Relaxed point defects in HfCuSi (I4/mmm)

Each is one defect in a periodic cell, named by the atoms that it adds and removes. Nearby atoms may have rearranged, and its site needn't be the most stable one. Unless it was free, the lattice is the bulk crystal's, which may come from another functional.

One Hf vacancy (Cu18Hf17Si18), relaxed in r2SCAN:
53
Lattice="-5.5598 -5.5598 -6.6056 -5.5598 5.5598 -6.6056 5.5598 5.5598 -6.6056" pbc="T T T"
Hf -3.703 3.703 -15.476
Si -1.848 1.848 -14.806
Si -5.56 1.855 -14.821
Si -1.855 5.56 -14.821
Cu -9.241 0 -13.204
Cu -5.56 0 -13.209
Cu -1.879 0 -13.204
Cu -7.416 1.872 -13.201
Cu -3.704 1.872 -13.201
Cu 0 1.879 -13.204
Cu -5.56 3.709 -13.205
Cu -1.872 3.704 -13.201
Cu -3.709 5.56 -13.205
Cu 0 5.56 -13.209
Cu -1.872 7.416 -13.201
Cu 0 9.241 -13.204
Si -1.785 1.785 -11.598
Si -5.56 1.855 -11.598
Si -1.855 5.56 -11.598
Hf -7.404 0 -10.941
Hf -3.716 0 -10.941
Hf -3.7 3.7 -10.936
Hf 0 3.716 -10.941
Hf 0 7.404 -10.941
Hf -1.857 -1.857 -8.871
Hf -5.56 -1.849 -8.875
Hf -5.56 1.849 -8.875
Hf -1.857 1.857 -8.871
Hf 1.857 1.857 -8.871
Hf -1.849 5.56 -8.875
Hf 1.849 5.56 -8.875
Si 0 0 -8.252
Si -3.712 -3.712 -8.2
Si -3.704 0 -8.216
Si -3.712 3.712 -8.2
Si 0 3.704 -8.216
Si 3.712 3.712 -8.2
Cu -3.688 -1.856 -6.596
Cu -1.851 0 -6.599
Cu -3.688 1.856 -6.596
Cu 0 1.851 -6.599
Cu -1.856 3.688 -6.596
Cu 1.856 3.688 -6.596
Si -3.775 -3.775 -4.992
Si -3.705 0 -4.993
Si 0 0 -4.998
Si 0 3.705 -4.993
Si -3.775 3.775 -4.992
Si 3.775 3.775 -4.992
Hf -1.86 -1.86 -4.331
Hf -1.86 1.86 -4.331
Hf 1.86 1.86 -4.331
Hf 0 0 -2.298

One Cu vacancy (Cu17Hf18Si18), relaxed in r2SCAN:
53
Lattice="-5.5598 -5.5598 -6.6056 -5.5598 5.5598 -6.6056 5.5598 5.5598 -6.6056" pbc="T T T"
Hf -7.415 3.702 -15.489
Hf -3.705 3.702 -15.489
Hf -3.7 7.413 -15.488
Si -5.56 1.853 -14.828
Si -1.831 1.853 -14.786
Si -1.852 5.558 -14.816
Cu -9.236 0.004 -13.211
Cu -5.56 0.001 -13.211
Cu -1.883 0.004 -13.211
Cu -7.408 1.853 -13.211
Cu -3.712 1.853 -13.211
Cu -5.56 3.705 -13.211
Cu -1.883 3.703 -13.211
Cu -3.713 5.567 -13.211
Cu -1.842 7.413 -13.211
Si -5.56 1.853 -11.594
Si -1.831 1.853 -11.636
Si -1.852 5.558 -11.606
Hf 0 0.013 -10.955
Hf 0 3.694 -10.955
Hf -7.415 0.004 -10.933
Hf -3.705 0.004 -10.933
Hf -7.415 3.702 -10.933
Hf -3.705 3.702 -10.933
Hf -3.7 7.413 -10.935
Hf 0 7.413 -10.945
Hf -5.56 -1.866 -8.861
Hf -5.56 1.853 -8.872
Hf -1.86 1.853 -8.882
Hf -1.855 5.564 -8.884
Hf 1.855 5.564 -8.884
Si -3.729 -3.707 -8.181
Si -3.708 -0.001 -8.211
Si 0 0.004 -8.226
Si -3.708 3.708 -8.211
Si 0 3.703 -8.226
Si 3.708 3.708 -8.211
Cu -3.677 -1.857 -6.606
Cu -5.56 -0.029 -6.606
Cu -1.846 0.007 -6.606
Cu -3.718 1.853 -6.606
Cu 0 1.853 -6.606
Cu -5.56 3.735 -6.606
Cu -1.846 3.7 -6.606
Cu 1.846 3.7 -6.606
Si -3.729 -3.707 -5.03
Si -3.708 -0.001 -5
Si 0 0.004 -4.985
Si -3.708 3.708 -5
Si 0 3.703 -4.985
Si 3.708 3.708 -5
Hf -1.86 1.853 -4.329
Hf 0 0.013 -2.256

One Si vacancy (Cu18Hf18Si17), relaxed in r2SCAN:
53
Lattice="-5.5598 -5.5598 -6.6056 -5.5598 5.5598 -6.6056 5.5598 5.5598 -6.6056" pbc="T T T"
Hf -3.741 3.741 -15.494
Si -5.56 1.873 -14.807
Si -1.867 1.867 -14.822
Si -1.873 5.56 -14.807
Cu -5.56 0 -13.208
Cu -7.408 1.859 -13.205
Cu -3.712 1.859 -13.205
Cu -5.56 3.731 -13.223
Cu -1.859 3.712 -13.205
Cu -3.731 5.56 -13.223
Cu 0 5.56 -13.208
Cu -1.859 7.408 -13.205
Si -5.56 1.85 -11.592
Si -1.853 1.853 -11.613
Si -1.85 5.56 -11.592
Hf 0 0 -10.976
Hf -7.418 0 -10.928
Hf -3.702 0 -10.928
Hf -3.705 3.705 -10.94
Hf 0 3.702 -10.928
Hf 0 7.418 -10.928
Hf -5.56 -1.844 -8.871
Hf -1.819 -1.819 -8.888
Hf -5.56 1.844 -8.871
Hf -1.819 1.819 -8.888
Hf 1.819 1.819 -8.888
Hf -1.844 5.56 -8.871
Hf 1.844 5.56 -8.871
Si -3.693 -3.693 -8.216
Si -3.687 0 -8.202
Si -3.693 3.693 -8.216
Si 0 3.687 -8.202
Si 3.693 3.693 -8.216
Cu -5.56 -3.7 -6.616
Cu -3.701 -1.848 -6.6
Cu -1.829 0 -6.617
Cu -3.701 1.848 -6.6
Cu 0 1.829 -6.617
Cu -5.56 3.7 -6.616
Cu -1.848 3.701 -6.6
Cu 1.848 3.701 -6.6
Cu -3.7 5.56 -6.616
Cu 3.7 5.56 -6.616
Si -3.707 -3.707 -5.008
Si -3.71 0 -4.986
Si 0 0 -5.031
Si -3.707 3.707 -5.008
Si 0 3.71 -4.986
Si 3.707 3.707 -5.008
Hf -1.855 -1.855 -4.335
Hf -1.855 1.855 -4.335
Hf 1.855 1.855 -4.335
Hf 0 0 -2.286
